Relaxed structures from a DFT study of interstitial H in amorphous In-Ga oxide (In:Ga = 3:1)

They can include metastable forms and reference structures, such as a clean host or a free molecule. Learned potentials proposed many of the starting structures, and made any amorphous part.

A periodic cell (Ga18HIn54O108, charge +1), relaxed in r2SCAN:
181
Lattice="13.3577 0 0 0 13.3577 0 0 0 13.3577" pbc="T T T"
O 2.199 13.295 0.009
O 8.769 2.337 0.123
In 8.359 6.731 0.109
In 1.017 8.694 0.077
Ga 11.655 10.347 0.063
O 0.138 10.562 0.178
In 13.276 4.655 0.272
O 11.662 8.547 0.499
O 8.277 8.728 0.548
O 11.598 5.926 0.559
O 2.811 10.096 0.691
O 6.467 5.947 0.753
Ga 11.525 13.235 0.912
O 11.746 3.114 0.951
O 10.66 11.573 0.964
O 3.551 2.435 1.053
In 10.115 4.42 1.112
Ga 4.353 9.178 1.275
In 1.35 1.608 1.378
In 1.409 11.811 1.364
O 13.25 13.345 1.404
In 6.53 11.901 1.532
O 6.501 3.027 1.584
O 1.377 4.505 1.714
O 4.877 13.103 1.7
O 1.198 7.648 1.795
In 2.701 6.113 1.875
O 9.379 6.247 2.041
In 8.209 1.919 2.069
O 10.428 0.609 2.232
O 4.205 7.59 2.163
O 5.494 10.229 2.188
Ga 4.816 3.064 2.29
In 11.421 7.191 2.264
Ga 8.368 9.039 2.3
O 7.753 13.347 2.477
O 4.353 4.797 2.787
In 5.872 6.378 2.824
O 8.024 10.765 2.76
O 2.226 0.263 2.862
In 11.442 2.296 2.946
O 9.486 3.365 2.882
In 9.692 12.069 2.893
O 0.161 2.293 3.152
O 0.881 10.769 3.19
O 9.865 8.502 3.26
O 12.088 5.389 3.407
O 7.132 8.094 3.393
In 1.125 8.684 3.51
In 4.188 0.169 3.619
In 0.583 4.323 3.668
O 11.177 10.963 3.788
O 4.909 2.118 3.903
O 1.894 6.016 4.008
O 12.511 8.091 3.953
In 6.28 10.176 4.135
O 7.399 5.298 4.231
In 8.786 6.839 4.176
Ga 7.322 0.083 4.337
Ga 12.889 11.385 4.294
O 5.825 12.395 4.408
In 1.261 1.006 4.604
O 7.535 1.919 4.553
O 12.864 13.165 4.555
O 2.107 3.157 4.793
In 3.444 4.868 4.784
O 4.338 9.939 4.821
O 8.864 12.607 4.802
O 10.797 2.272 4.938
O 4.858 6.575 4.898
In 10.945 9.259 4.996
In 9.012 3.455 5.07
In 12.389 6.362 5.278
O 1.956 8.712 5.31
Ga 6.016 2.61 5.5
O 3.058 13.29 5.532
O 10.467 7.204 5.577
In 3.882 8.132 5.824
O 7.529 10.182 5.808
O 12.715 10.339 5.89
In 11.694 0.751 5.988
O 4.898 4.011 5.988
O 13.108 4.522 5.969
In 3.704 11.326 6.125
In 6.367 5.657 6.162
Ga 8.917 11.536 6.279
O 7.863 7.173 6.383
O 0.402 1.446 6.502
O 10.091 4.664 6.457
O 7.436 3.773 6.587
O 5.679 1.258 6.708
O 10.028 10.114 6.685
In 1.393 3.302 6.795
Ga 7.215 8.833 7.024
In 0.838 9.287 6.961
O 10.406 12.744 6.956
O 2.482 5.15 7.07
O 13.31 7.295 7.085
O 5.385 8.785 7.19
H 6.731 11.866 7.241
In 9.572 6.421 7.425
O 2.18 10.784 7.427
In 3.726 0.737 7.454
In 11.713 3.857 7.458
O 7.564 12.338 7.453
O 4.87 12.21 7.563
O 2.769 7.936 7.727
O 11.269 1.857 7.784
Ga 1.577 6.556 7.764
In 11.52 11.103 7.84
O 3.027 2.578 7.91
O 5.335 6.056 7.99
O 13.194 12.464 8.008
Ga 6.746 0.627 8.055
In 4.22 4.298 8.094
O 8.244 1.636 8.346
O 0.153 3.219 8.523
In 9.872 0.486 8.728
O 10.326 7.794 8.733
O 7.823 8.95 8.735
Ga 1.403 11.813 8.719
In 13.113 1.094 8.764
In 7.69 3.648 8.823
O 12.867 9.687 8.772
In 4.6 7.915 8.945
O 5.682 3.221 9.031
O 11.732 5.269 9.117
O 2.67 13.13 9.081
In 12.301 7.483 9.196
O 8.795 5.384 9.28
O 9.881 11.567 9.347
O 0.898 6.505 9.498
Ga 8.44 10.465 9.649
In 4.811 11.721 9.569
O 5.873 0.37 9.672
O 11.517 0.207 9.891
O 4.292 9.756 9.921
In 0.328 4.498 10.086
In 8.821 7.583 10.25
O 6.824 11.177 10.244
O 1.108 11.352 10.508
O 4.187 6.814 10.633
O 0.532 1.305 10.684
Ga 13.05 10.173 10.672
In 5.47 2.252 10.829
In 10.376 4.768 10.82
O 10.482 2.69 10.881
O 2.216 4.541 10.888
O 7.635 2.892 10.97
O 8.997 0.119 11.13
O 12.526 8.45 11.097
In 2.143 0.083 11.195
O 8.839 9.488 11.168
Ga 10.744 12.565 11.185
In 2.207 6.629 11.345
O 10.368 6.745 11.526
O 3.973 12.123 11.534
In 7.02 12.835 11.48
O 3.542 1.746 11.586
O 1.994 8.706 11.638
O 11.592 10.983 11.627
Ga 9.067 1.905 11.721
O 12.402 4.247 11.685
O 7.196 7.267 11.666
In 3.522 10.062 11.848
In 12.414 2.102 11.983
O 5.227 4.085 12.111
In 7.07 9.463 12.292
In 5.242 6.388 12.377
O 6.132 1.029 12.504
Ga 11.908 7.245 12.477
O 11.275 0.456 12.57
In 3.038 3.628 12.59
O 0.394 6.606 12.616
O 8.903 4.852 12.775
O 5.071 8.873 12.884
In 7.072 3.728 13.042
O 7.057 11.433 13.005
O 0.934 2.765 13.054
O 3.27 5.822 13.174
In 4.236 0.579 13.312

A periodic cell (Ga18HIn54O108, charge +1), relaxed in HSE06:
181
Lattice="13.3577 0 0 0 13.3577 0 0 0 13.3577" pbc="T T T"
In 1.033 8.692 0.04
Ga 11.644 10.329 0.048
O 0.128 10.533 0.137
O 8.737 2.31 0.155
In 8.309 6.709 0.168
In 13.279 4.691 0.288
O 11.618 8.54 0.491
O 11.596 5.934 0.578
O 8.276 8.707 0.566
O 2.832 10.123 0.638
O 6.418 5.992 0.779
O 11.741 3.136 0.981
O 10.681 11.574 0.951
Ga 11.584 13.207 0.961
O 3.564 2.474 1.061
In 10.124 4.43 1.165
Ga 4.364 9.214 1.266
In 1.434 11.756 1.303
In 1.361 1.574 1.385
O 13.317 13.292 1.411
In 6.535 11.923 1.518
O 6.487 3.061 1.587
O 1.375 4.577 1.707
O 4.909 13.147 1.7
O 1.257 7.71 1.779
In 2.713 6.152 1.873
In 8.171 1.967 2.105
O 9.384 6.237 2.079
O 4.202 7.634 2.166
O 5.46 10.289 2.21
O 10.509 0.575 2.275
Ga 4.812 3.116 2.313
In 11.403 7.188 2.269
Ga 8.357 9.062 2.31
O 7.776 0.018 2.449
O 8.023 10.795 2.721
O 4.326 4.835 2.808
In 5.841 6.429 2.847
O 2.27 0.325 2.874
O 9.498 3.34 2.943
In 9.71 12.061 2.88
In 11.454 2.286 2.974
O 0.171 2.306 3.136
O 0.899 10.743 3.148
O 9.85 8.498 3.259
O 12.104 5.374 3.414
O 7.117 8.155 3.405
In 1.124 8.662 3.525
In 4.214 0.196 3.62
In 0.603 4.341 3.64
O 11.203 10.943 3.734
O 4.936 2.135 3.898
O 12.509 8.061 3.938
O 1.871 6.055 4.005
In 6.26 10.211 4.141
O 7.287 5.405 4.178
In 8.756 6.847 4.172
Ga 12.908 11.372 4.247
Ga 7.344 0.07 4.305
O 5.835 12.419 4.391
In 1.274 1.035 4.586
O 7.545 1.894 4.579
O 12.925 13.136 4.574
O 2.1 3.219 4.784
In 3.421 4.925 4.803
O 8.856 12.56 4.76
O 4.807 6.614 4.931
O 4.349 9.989 4.899
O 10.851 2.193 4.972
In 10.954 9.248 4.954
In 9.085 3.316 5.168
In 12.379 6.339 5.278
O 1.96 8.762 5.319
Ga 6.015 2.605 5.507
O 3.061 13.314 5.521
O 10.461 7.169 5.553
O 7.49 10.187 5.824
O 12.707 10.314 5.837
In 3.878 8.178 5.857
In 11.792 0.694 6.043
O 4.91 4.033 5.953
O 13.102 4.539 6.018
In 6.359 5.667 6.126
In 3.591 11.359 6.131
Ga 8.894 11.532 6.259
O 7.878 7.15 6.38
O 0.45 1.474 6.47
O 10.108 4.607 6.498
O 7.45 3.763 6.554
O 10.012 10.1 6.606
O 5.634 1.285 6.745
In 1.402 3.325 6.792
In 0.791 9.286 6.945
O 10.373 12.747 6.901
Ga 7.229 8.81 7.022
O 2.499 5.166 7.072
O 13.322 7.296 7.087
H 6.691 11.904 7.108
O 5.412 8.728 7.211
In 9.57 6.382 7.408
O 2.098 10.796 7.441
O 7.496 12.386 7.358
In 3.652 0.753 7.471
In 11.746 3.817 7.484
O 4.703 12.234 7.623
O 2.795 7.931 7.744
O 11.321 1.821 7.811
Ga 1.591 6.565 7.768
In 11.458 11.079 7.79
O 3.052 2.625 7.881
O 13.063 12.493 7.921
In 4.27 4.281 8.049
O 5.393 6.01 7.994
Ga 6.734 0.654 8.058
O 8.267 1.614 8.365
O 0.193 3.186 8.542
In 9.895 0.43 8.695
O 10.328 7.713 8.737
O 7.853 8.906 8.728
O 12.792 9.679 8.732
Ga 1.271 11.854 8.669
In 13.164 1.078 8.836
In 7.702 3.625 8.828
In 4.633 7.839 8.944
O 2.278 0.018 8.967
O 5.707 3.214 9.048
O 11.765 5.227 9.127
In 12.306 7.46 9.193
O 9.833 11.539 9.215
O 8.819 5.331 9.28
O 0.901 6.486 9.495
In 4.938 11.611 9.546
Ga 8.471 10.415 9.634
O 5.896 0.351 9.681
O 11.502 0.181 9.899
O 4.45 9.661 9.949
In 0.343 4.482 10.085
O 6.901 11.206 10.22
In 8.828 7.541 10.263
O 0.995 11.368 10.438
O 4.197 6.761 10.636
Ga 12.959 10.188 10.623
O 0.482 1.305 10.781
In 5.476 2.233 10.831
In 10.42 4.755 10.804
O 2.187 4.539 10.945
O 10.509 2.706 10.979
O 7.646 2.867 10.988
O 12.513 8.455 11.076
In 2.143 0.1 11.162
O 9.037 0.107 11.211
O 8.831 9.447 11.162
In 2.218 6.612 11.35
O 3.863 12.068 11.329
Ga 10.801 12.649 11.287
O 10.39 6.705 11.508
In 7.061 12.835 11.481
O 3.546 1.754 11.594
O 2.045 8.674 11.633
O 11.53 10.989 11.62
O 12.442 4.273 11.703
O 7.212 7.237 11.686
Ga 9.076 1.907 11.757
In 3.558 10.028 11.805
In 12.43 2.157 12.073
O 5.246 4.067 12.123
In 7.093 9.436 12.312
In 5.248 6.352 12.373
O 6.108 0.993 12.484
Ga 11.898 7.249 12.477
O 11.341 0.487 12.643
In 3.042 3.637 12.611
O 0.388 6.645 12.626
O 8.884 4.848 12.863
O 5.094 8.905 12.892
In 7.082 3.704 13.04
O 7 11.417 12.984
O 0.942 2.78 13.121
O 3.284 5.82 13.179
O 2.247 13.274 13.347
In 4.234 0.652 13.351

A periodic cell (Ga18HIn54O108, charge +1), relaxed in r2SCAN:
181
Lattice="13.3577 0 0 0 13.3577 0 0 0 13.3577" pbc="T T T"
O 2.135 13.331 0.019
O 8.733 2.176 0.072
In 8.373 6.705 0.057
In 1.01 8.712 0.118
Ga 11.654 10.361 0.093
In 13.285 4.667 0.262
O 0.128 10.57 0.276
O 11.676 8.549 0.5
O 8.318 8.712 0.545
O 11.599 5.923 0.551
O 2.776 10.109 0.711
O 6.453 6.078 0.764
O 11.743 3.096 0.888
Ga 11.48 13.227 0.895
O 3.55 2.453 1.033
O 10.632 11.561 0.997
In 10.118 4.425 1.077
Ga 4.305 9.179 1.288
O 13.197 0.028 1.43
In 1.32 1.642 1.379
In 1.372 11.861 1.411
O 6.538 3.024 1.536
O 1.344 4.508 1.744
In 6.436 11.904 1.693
O 4.839 13.178 1.687
O 1.16 7.634 1.826
In 2.683 6.102 1.894
O 9.39 6.251 2.014
In 8.233 1.898 2.069
O 10.392 0.609 2.228
Ga 4.858 3.073 2.234
O 4.147 7.607 2.201
In 11.437 7.192 2.259
Ga 8.381 9.027 2.296
O 5.412 10.203 2.269
O 7.749 13.332 2.51
O 9.514 3.372 2.818
O 4.398 4.805 2.756
In 5.854 6.432 2.799
O 7.998 10.732 2.799
O 2.198 0.272 2.861
In 11.455 2.285 2.898
In 9.635 12.087 2.937
O 0.16 2.32 3.159
O 0.87 10.794 3.241
O 9.879 8.497 3.255
O 12.079 5.4 3.413
O 7.153 8.067 3.408
In 1.077 8.707 3.515
In 4.164 0.254 3.614
In 0.582 4.34 3.719
O 11.128 10.99 3.83
O 4.917 2.183 3.884
O 1.975 5.971 4.029
O 12.486 8.085 3.985
In 8.833 6.814 4.149
In 6.272 10.125 4.172
O 7.495 5.26 4.285
Ga 12.847 11.405 4.314
O 5.785 12.368 4.278
Ga 7.258 0.109 4.378
O 7.557 1.954 4.453
O 12.867 13.183 4.537
In 1.254 1.021 4.619
In 3.509 4.771 4.74
O 2.116 3.128 4.813
O 10.792 2.286 4.881
O 4.913 6.563 4.891
O 8.772 12.61 4.881
In 9.024 3.494 5.001
In 10.914 9.262 5.011
O 4.386 9.877 4.996
In 12.304 6.333 5.308
O 1.945 8.691 5.3
O 3.075 0.023 5.547
Ga 6.085 2.597 5.512
O 10.422 7.228 5.622
In 3.837 8.038 5.821
O 7.554 10.146 5.79
O 12.695 10.338 5.9
In 11.681 0.783 5.951
O 4.939 3.99 6.017
O 13.136 4.519 5.961
In 3.598 11.413 6.043
In 6.405 5.63 6.17
Ga 8.886 11.518 6.345
O 10.163 4.696 6.355
O 5.83 1.057 6.504
O 0.365 1.451 6.51
O 7.864 7.144 6.5
O 7.465 3.726 6.57
O 9.992 10.06 6.722
In 1.42 3.262 6.826
In 0.827 9.283 6.944
O 10.524 12.676 6.874
O 2.462 5.141 7.09
O 13.309 7.288 7.078
Ga 7.453 8.852 7.061
O 5.496 8.902 7.292
In 11.714 3.836 7.433
H 5.357 9.866 7.369
O 2.147 10.794 7.397
In 9.565 6.316 7.506
O 4.895 12.055 7.513
In 3.912 0.747 7.568
O 11.187 1.863 7.74
O 2.787 7.946 7.719
Ga 1.572 6.557 7.763
In 11.542 11.055 7.828
O 7.942 12.159 7.849
Ga 6.763 0.248 7.926
O 3.102 2.579 7.893
O 5.204 6.228 7.855
In 4.203 4.381 8.096
O 13.178 12.452 8.089
O 8.134 1.467 8.311
O 0.135 3.209 8.525
In 9.795 0.336 8.606
Ga 1.405 11.807 8.727
In 13.016 1.096 8.771
In 7.73 3.459 8.779
O 10.294 7.767 8.764
O 7.84 9.127 8.791
O 12.895 9.642 8.765
In 4.551 7.93 9.024
O 5.692 3.477 9.102
O 11.729 5.295 9.078
O 2.703 13.079 9.103
O 8.853 5.16 9.206
In 12.304 7.47 9.154
O 5.482 0.548 9.285
O 10.044 11.522 9.421
O 0.912 6.52 9.498
Ga 8.308 10.793 9.535
In 4.705 11.83 9.597
O 11.401 0.336 9.887
O 4.304 9.797 9.934
In 0.318 4.506 10.076
O 6.721 11.496 10.234
In 8.917 7.932 10.339
O 1.129 11.31 10.515
O 0.476 1.303 10.684
In 5.4 2.224 10.698
O 4.179 6.797 10.676
Ga 13.074 10.121 10.671
In 10.319 4.809 10.795
O 7.639 2.729 10.909
O 10.503 2.74 10.94
O 2.21 4.556 10.878
O 12.464 8.41 11.064
Ga 10.773 12.508 11.113
O 9.004 0.021 11.166
In 2.074 0.093 11.2
O 8.688 9.829 11.171
In 2.187 6.633 11.38
O 3.497 1.753 11.55
O 10.263 6.792 11.611
O 7.243 7.354 11.634
O 1.956 8.723 11.647
O 3.91 12.154 11.593
Ga 9.132 1.816 11.671
O 12.391 4.32 11.67
O 11.669 10.971 11.653
In 7.093 12.822 11.73
In 3.486 10.088 11.863
In 12.373 2.134 12.002
O 5.24 4.075 12.103
O 6.049 1.063 12.417
In 5.253 6.336 12.393
In 7.029 9.461 12.381
O 11.282 0.421 12.541
Ga 11.895 7.244 12.48
In 3.04 3.627 12.57
O 0.395 6.637 12.643
O 8.854 4.778 12.767
In 7.084 3.53 12.928
O 5.022 8.889 12.903
O 0.933 2.794 13.038
O 3.259 5.809 13.189
O 6.931 11.397 13.159
In 4.18 0.573 13.274

A periodic cell (Ga18HIn54O108, charge +1), relaxed in HSE06:
181
Lattice="13.3577 0 0 0 13.3577 0 0 0 13.3577" pbc="T T T"
O 2.152 13.323 0.009
O 8.704 2.128 0.062
In 8.32 6.691 0.111
In 1.013 8.714 0.102
Ga 11.635 10.347 0.076
In 13.275 4.66 0.255
O 0.106 10.546 0.254
O 11.639 8.541 0.487
O 11.606 5.922 0.558
O 8.31 8.695 0.576
O 2.755 10.155 0.707
O 6.384 6.173 0.787
O 11.736 3.109 0.891
Ga 11.501 13.214 0.896
O 3.57 2.47 1.031
O 10.64 11.559 0.988
In 10.125 4.437 1.083
Ga 4.282 9.251 1.286
In 1.306 1.614 1.384
In 1.368 11.834 1.365
O 13.222 13.352 1.428
O 6.547 3.03 1.526
O 1.316 4.545 1.739
In 6.44 11.915 1.701
O 4.844 13.178 1.689
O 1.143 7.67 1.825
In 2.643 6.127 1.883
O 9.405 6.252 2.025
In 8.235 1.914 2.062
O 10.432 0.591 2.234
Ga 4.874 3.101 2.229
O 4.057 7.681 2.195
In 11.439 7.193 2.254
Ga 8.363 9.029 2.324
O 5.42 10.215 2.297
O 7.77 13.348 2.491
O 4.411 4.837 2.74
O 9.524 3.359 2.797
In 5.743 6.557 2.767
O 7.992 10.738 2.807
O 2.214 0.319 2.866
In 11.444 2.289 2.896
In 9.642 12.084 2.922
O 0.146 2.331 3.151
O 0.857 10.807 3.218
O 9.869 8.494 3.261
O 12.097 5.417 3.423
O 7.154 8.031 3.413
In 1.049 8.738 3.508
In 4.172 0.277 3.616
In 0.584 4.347 3.713
O 11.128 10.982 3.806
O 4.924 2.2 3.873
O 2.003 5.952 4.018
O 12.477 8.084 3.981
In 8.852 6.801 4.129
In 6.257 10.196 4.203
Ga 12.836 11.418 4.29
O 5.806 12.403 4.255
Ga 7.288 0.124 4.355
O 7.664 5.188 4.418
O 7.564 1.959 4.471
In 1.252 1.03 4.608
O 12.874 13.186 4.551
In 3.526 4.747 4.705
O 2.107 3.142 4.804
O 10.776 2.288 4.873
O 4.94 6.573 4.88
O 8.776 12.593 4.857
In 9.027 3.512 5.027
In 10.909 9.264 4.995
O 4.385 9.895 5.028
In 12.288 6.33 5.311
O 1.94 8.7 5.28
Ga 6.1 2.591 5.533
O 3.072 13.356 5.527
O 10.422 7.229 5.62
In 3.831 8.037 5.789
O 7.547 10.136 5.796
In 11.693 0.808 5.942
O 12.689 10.341 5.87
O 4.957 4.006 5.982
O 13.141 4.537 5.969
In 3.527 11.394 6.061
In 6.431 5.624 6.172
Ga 8.872 11.522 6.332
O 10.184 4.689 6.392
O 5.826 1.056 6.519
O 0.369 1.466 6.486
O 7.859 7.141 6.545
O 7.445 3.695 6.624
O 10.002 10.086 6.689
In 1.43 3.259 6.819
In 0.789 9.272 6.912
O 10.528 12.7 6.851
O 2.46 5.118 7.13
O 13.322 7.288 7.083
Ga 7.443 8.849 7.074
O 5.499 8.882 7.296
In 11.742 3.839 7.439
H 5.339 9.836 7.374
O 2.082 10.777 7.396
In 9.553 6.305 7.506
O 4.823 12.03 7.515
In 3.906 0.714 7.563
O 11.212 1.872 7.733
O 2.818 7.921 7.685
O 3.131 2.56 7.831
Ga 1.585 6.555 7.766
In 11.529 11.074 7.797
O 7.934 12.188 7.813
Ga 6.778 0.282 7.938
O 5.225 6.193 7.859
In 4.229 4.349 8.053
O 13.151 12.465 8.104
O 8.146 1.471 8.369
O 0.16 3.195 8.529
In 9.804 0.333 8.573
O 12.838 9.641 8.738
Ga 1.375 11.803 8.733
In 13.006 1.098 8.786
In 7.711 3.459 8.803
O 10.29 7.713 8.791
O 7.873 9.136 8.79
In 4.549 7.897 9.011
O 5.678 3.482 9.142
O 11.772 5.284 9.082
O 2.66 13.084 9.091
O 8.88 5.12 9.204
In 12.308 7.463 9.155
O 5.46 0.542 9.261
O 10.032 11.543 9.401
O 0.926 6.52 9.499
Ga 8.317 10.79 9.548
In 4.73 11.81 9.587
O 11.369 0.369 9.886
O 4.342 9.772 9.913
In 0.344 4.506 10.063
O 6.749 11.549 10.215
In 8.924 7.924 10.363
O 1.093 11.275 10.498
Ga 13.013 10.132 10.636
O 0.471 1.273 10.693
In 5.389 2.192 10.693
O 4.188 6.804 10.69
In 10.366 4.808 10.755
O 7.63 2.707 10.917
O 2.2 4.555 10.919
O 10.51 2.763 10.997
O 12.479 8.408 11.056
Ga 10.776 12.534 11.116
O 9.019 0.012 11.222
In 2.095 0.096 11.188
O 8.668 9.814 11.178
In 2.196 6.617 11.397
O 3.882 12.129 11.54
O 3.498 1.757 11.561
O 10.294 6.754 11.584
O 11.63 10.969 11.638
Ga 9.135 1.814 11.667
O 12.434 4.302 11.658
O 7.26 7.346 11.659
O 2.018 8.685 11.687
In 3.508 10.075 11.827
In 7.121 12.806 11.761
In 12.392 2.135 12.007
O 5.253 4.065 12.125
O 6.022 1.023 12.391
In 5.251 6.273 12.376
In 7.043 9.447 12.421
O 11.338 0.415 12.545
Ga 11.896 7.238 12.478
In 3.035 3.619 12.588
O 0.392 6.645 12.647
O 8.806 4.779 12.84
In 7.092 3.485 12.914
O 5.028 8.983 12.923
O 0.935 2.779 13.069
O 3.263 5.794 13.201
O 6.955 11.391 13.182
In 4.174 0.597 13.298

A periodic cell (Ga18HIn54O108, charge +1), relaxed in r2SCAN:
181
Lattice="13.3577 0 0 0 13.3577 0 0 0 13.3577" pbc="T T T"
O 8.786 2.25 0.075
In 8.312 6.772 0.062
Ga 11.667 10.357 0.091
O 2.173 13.347 0.087
In 13.278 4.632 0.236
In 0.987 8.684 0.155
O 0.128 10.552 0.349
O 11.673 8.543 0.486
O 8.255 8.784 0.511
O 11.605 5.922 0.554
O 2.763 10.132 0.743
O 6.406 6.119 0.761
O 11.731 3.136 0.886
Ga 11.522 13.252 0.904
In 10.09 4.473 1.03
O 10.671 11.576 1.005
O 3.567 2.465 1.062
Ga 4.339 9.242 1.264
In 1.335 1.654 1.415
In 1.386 11.855 1.445
O 13.225 0.025 1.478
O 6.54 3.07 1.562
In 6.541 11.931 1.579
O 1.352 4.487 1.721
O 4.905 13.154 1.73
In 2.672 6.118 1.886
O 1.14 7.639 1.871
In 8.234 1.933 2.044
O 9.385 6.324 2.007
O 4.13 7.664 2.171
O 5.483 10.271 2.218
O 10.459 0.624 2.27
Ga 4.857 3.101 2.267
In 11.439 7.198 2.263
Ga 8.39 9.065 2.26
O 7.826 13.342 2.501
O 9.497 3.429 2.771
O 4.386 4.83 2.78
In 5.816 6.489 2.783
O 8.038 10.777 2.812
O 2.21 0.317 2.929
In 11.454 2.382 2.863
In 9.708 12.068 2.906
O 0.151 2.305 3.211
O 9.89 8.578 3.245
O 0.882 10.863 3.309
O 12.087 5.396 3.425
O 7.148 8.118 3.379
In 1.087 8.768 3.534
In 4.199 0.208 3.624
In 0.595 4.33 3.709
O 4.943 2.17 3.901
O 11.192 11.092 3.93
O 1.946 5.964 4.009
O 12.497 8.102 3.975
In 6.312 10.179 4.139
In 8.811 6.908 4.158
Ga 7.422 0.139 4.344
O 7.535 5.289 4.292
O 7.596 1.99 4.425
Ga 12.917 11.477 4.44
O 5.896 12.494 4.498
In 1.273 1.033 4.694
O 10.736 2.371 4.834
In 3.489 4.84 4.781
O 12.859 13.252 4.833
O 2.117 3.129 4.855
In 8.987 3.63 4.932
O 4.918 6.595 4.878
O 4.384 9.976 4.861
In 10.962 9.283 5.012
O 8.95 12.696 4.951
In 12.344 6.338 5.309
O 1.993 8.655 5.294
Ga 6.109 2.682 5.442
O 3.233 13.232 5.529
O 10.443 7.229 5.585
In 11.115 0.613 5.722
In 3.924 8.138 5.828
O 7.545 10.187 5.803
O 12.764 10.321 5.948
H 5.521 0.397 6.032
O 4.934 4.015 6.006
O 13.137 4.467 5.953
In 6.401 5.677 6.174
In 3.96 11.333 6.277
O 10.133 4.703 6.379
O 7.835 7.222 6.433
Ga 8.868 11.472 6.42
O 5.895 1.138 6.544
O 7.445 3.74 6.537
O 10.038 10.037 6.727
O 1.143 1.203 6.839
In 1.465 3.333 6.878
O 2.523 5.186 7.05
O 13.323 7.285 7.05
In 0.948 9.302 6.966
O 10.452 12.579 7.023
Ga 7.192 8.887 7.071
O 5.343 8.945 7.235
In 11.679 3.774 7.387
In 9.536 6.391 7.444
O 2.279 10.844 7.432
In 3.227 0.751 7.501
O 11.312 1.725 7.546
Ga 1.585 6.566 7.74
O 2.744 7.983 7.729
O 4.922 12.488 7.693
O 5.277 6.207 7.921
In 11.571 10.972 7.89
O 7.885 12.093 7.936
Ga 6.71 0.206 8.082
O 3.127 2.69 8.067
In 4.279 4.407 8.134
O 8.147 1.455 8.226
O 13.221 12.296 8.225
O 0.089 3.157 8.478
In 9.785 0.339 8.704
In 13.077 0.991 8.652
O 10.322 7.757 8.748
In 7.755 3.457 8.758
O 7.822 9.058 8.759
O 12.992 9.588 8.797
Ga 1.464 11.678 8.854
O 5.729 3.309 9.033
O 11.744 5.245 9.048
In 4.548 8.039 8.978
In 12.321 7.434 9.135
O 8.833 5.206 9.171
O 2.699 13.033 9.238
O 0.914 6.475 9.473
O 10.058 11.506 9.471
Ga 8.34 10.688 9.561
In 4.747 11.841 9.699
O 5.929 0.371 9.78
O 11.451 0.363 9.892
O 4.115 9.884 9.909
In 0.33 4.458 10.034
In 8.885 7.817 10.295
O 6.71 11.17 10.415
O 0.512 1.284 10.609
O 4.154 6.879 10.636
O 1.216 11.219 10.643
In 10.342 4.8 10.73
Ga 13.133 10.05 10.716
In 5.432 2.261 10.764
O 10.486 2.733 10.87
O 7.658 2.784 10.917
O 2.197 4.549 10.895
O 9.015 0.067 11.09
O 12.455 8.366 11.059
O 8.819 9.703 11.142
Ga 10.809 12.496 11.103
In 2.088 0.14 11.286
In 2.172 6.633 11.362
O 3.528 1.769 11.591
O 12.407 4.268 11.639
O 10.283 6.741 11.573
O 7.195 7.371 11.619
In 7.035 12.909 11.566
Ga 9.123 1.846 11.672
O 1.908 8.712 11.683
O 11.736 10.976 11.662
O 3.947 12.198 11.687
In 12.386 2.092 11.888
In 3.395 10.137 11.874
O 5.24 4.117 12.081
In 7.037 9.589 12.248
In 5.247 6.393 12.346
O 11.3 0.414 12.54
O 6.111 1.138 12.541
Ga 11.886 7.22 12.472
In 3.041 3.643 12.594
O 0.392 6.608 12.65
O 8.796 4.845 12.774
In 7.073 3.573 12.947
O 5.031 9.017 12.865
O 0.931 2.744 13.033
O 7.153 11.525 13.086
O 3.264 5.832 13.181
In 4.231 0.592 13.323
